Relaxed surfaces of CoN (F-43m)

Miller indices refer to the conventional cell with roughly a = 4.2 Å. A slab's termination, or an adsorbate's site, needn't be the most stable one. Unless it was free, the lattice is the bulk crystal's, which may come from another functional.

A (110) slab (6 Co and 6 N atoms), relaxed in r2SCAN with the first 6 atoms held:
12
Lattice="2.9771 0 0 0 4.3329 0 0 0 21.4628" pbc="T T F"
N 1.489 0.908 5.757
Co 0 0.06 6.003
Co 1.489 2.052 7.159
N 0 3.137 7.286
Co 0 0 8.737
N 1.489 1.083 8.737
N 0 3.232 10.222
Co 1.489 2.128 10.268
N 1.489 0.922 11.704
Co 0 4.171 11.812
Co 1.489 2.195 12.973
N 0 3.038 13.222

A (110) slab with F added as an adsorbate (24 Co, 1 F and 24 N atoms, net moment 0.1 μB), relaxed in r2SCAN with the first 24 atoms held:
49
Lattice="5.9542 4.3329 0 -5.9542 4.3329 0 0 0 21.4628" pbc="T T F"
N -4.466 5.241 5.757
N -1.489 5.241 5.757
N 1.489 5.241 5.757
N 4.466 5.241 5.757
Co 0 0.06 6.003
Co -2.977 4.393 6.003
Co 0 4.393 6.003
Co 2.977 4.393 6.003
Co -1.489 2.052 7.159
Co 1.489 2.052 7.159
Co -1.489 6.385 7.159
Co 1.489 6.385 7.159
N -2.977 3.137 7.286
N 0 3.137 7.286
N 2.977 3.137 7.286
N 0 7.47 7.286
Co 0 0 8.737
N -1.489 1.083 8.737
N 1.489 1.083 8.737
Co -2.977 4.333 8.737
Co 0 4.333 8.737
Co 2.977 4.333 8.737
N -1.489 5.416 8.737
N 1.489 5.416 8.737
N -2.977 3.199 10.165
N -0.022 3.171 10.179
N 2.977 3.248 10.246
N 0.022 7.504 10.179
Co -1.506 2.088 10.28
Co 1.497 2.092 10.285
Co -1.497 6.425 10.285
Co 1.506 6.421 10.28
Co 2.977 4.456 11.637
N 1.285 5.203 11.668
N 4.669 5.203 11.668
Co -2.977 4.081 11.777
Co -0.146 4.08 11.753
N -4.39 5.242 11.761
N -1.564 5.242 11.761
Co 0.146 8.413 11.753
Co -1.483 2.2 12.832
Co 1.483 6.533 12.832
N 2.977 3.37 12.973
Co 1.64 2.153 13.147
N 0.05 2.942 13.128
Co -1.64 6.486 13.147
N -0.05 7.275 13.128
N -2.977 2.981 13.21
F -2.977 5.627 14.319

A (110) slab with F added as an adsorbate (24 Co, 1 F and 24 N atoms, net moment 0.6 μB), relaxed in r2SCAN with the first 24 atoms held:
49
Lattice="5.9542 4.3329 0 -5.9542 4.3329 0 0 0 21.4628" pbc="T T F"
N -4.466 5.241 5.757
N -1.489 5.241 5.757
N 1.489 5.241 5.757
N 4.466 5.241 5.757
Co 0 0.06 6.003
Co -2.977 4.393 6.003
Co 0 4.393 6.003
Co 2.977 4.393 6.003
Co -1.489 2.052 7.159
Co 1.489 2.052 7.159
Co -1.489 6.385 7.159
Co 1.489 6.385 7.159
N -2.977 3.137 7.286
N 0 3.137 7.286
N 2.977 3.137 7.286
N 0 7.47 7.286
Co 0 0 8.737
N -1.489 1.083 8.737
N 1.489 1.083 8.737
Co -2.977 4.333 8.737
Co 0 4.333 8.737
Co 2.977 4.333 8.737
N -1.489 5.416 8.737
N 1.489 5.416 8.737
N -2.999 3.195 10.173
N -0.005 3.202 10.206
N 2.983 3.198 10.204
N 0.021 7.528 10.173
Co -1.491 2.106 10.285
Co 1.488 2.1 10.263
Co -1.485 6.438 10.286
Co 1.489 6.419 10.29
Co -0.083 4.221 11.725
Co 3.068 4.205 11.726
N -4.467 5.244 11.744
N -1.632 5.248 11.708
N 1.498 5.189 11.686
N 4.603 5.251 11.708
Co -3.043 4.104 11.77
Co 0.06 8.438 11.77
Co -1.482 2.264 12.879
Co 1.487 6.536 12.897
Co -1.493 6.597 12.875
N 0.026 3.068 13.082
N 2.947 3.056 13.086
N -3.003 3.042 13.208
N 0.024 7.378 13.211
Co 1.484 2.025 13.287
F 1.478 1.084 14.792

A (110) slab (24 Co and 24 N atoms, net moment 0.1 μB), relaxed in r2SCAN with the first 24 atoms held:
48
Lattice="5.9542 4.3329 0 -5.9542 4.3329 0 0 0 21.4628" pbc="T T F"
N -4.466 5.241 5.757
N -1.489 5.241 5.757
N 1.489 5.241 5.757
N 4.466 5.241 5.757
Co 0 0.06 6.003
Co -2.977 4.393 6.003
Co 0 4.393 6.003
Co 2.977 4.393 6.003
Co -1.489 2.052 7.159
Co 1.489 2.052 7.159
Co -1.489 6.385 7.159
Co 1.489 6.385 7.159
N -2.977 3.137 7.286
N 0 3.137 7.286
N 2.977 3.137 7.286
N 0 7.47 7.286
Co 0 0 8.737
N -1.489 1.083 8.737
N 1.489 1.083 8.737
Co -2.977 4.333 8.737
Co 0 4.333 8.737
Co 2.977 4.333 8.737
N -1.489 5.416 8.737
N 1.489 5.416 8.737
N -2.977 3.222 10.211
N 0.003 3.227 10.217
N 2.977 3.231 10.222
N -0.003 7.559 10.217
Co -1.484 2.126 10.272
Co 1.495 2.12 10.268
Co -1.495 6.453 10.268
Co 1.484 6.459 10.272
N -4.438 5.239 11.703
N -1.517 5.239 11.703
N 1.449 5.251 11.697
N 4.506 5.251 11.697
Co -2.977 4.123 11.812
Co -0.029 4.16 11.808
Co 2.977 4.2 11.799
Co 0.029 8.493 11.808
Co -1.468 2.21 12.948
Co 1.468 6.542 12.948
Co 1.498 2.184 12.97
Co -1.498 6.516 12.97
N -2.977 3.004 13.228
N 0.021 3.041 13.223
N 2.977 3.047 13.196
N -0.021 7.374 13.223
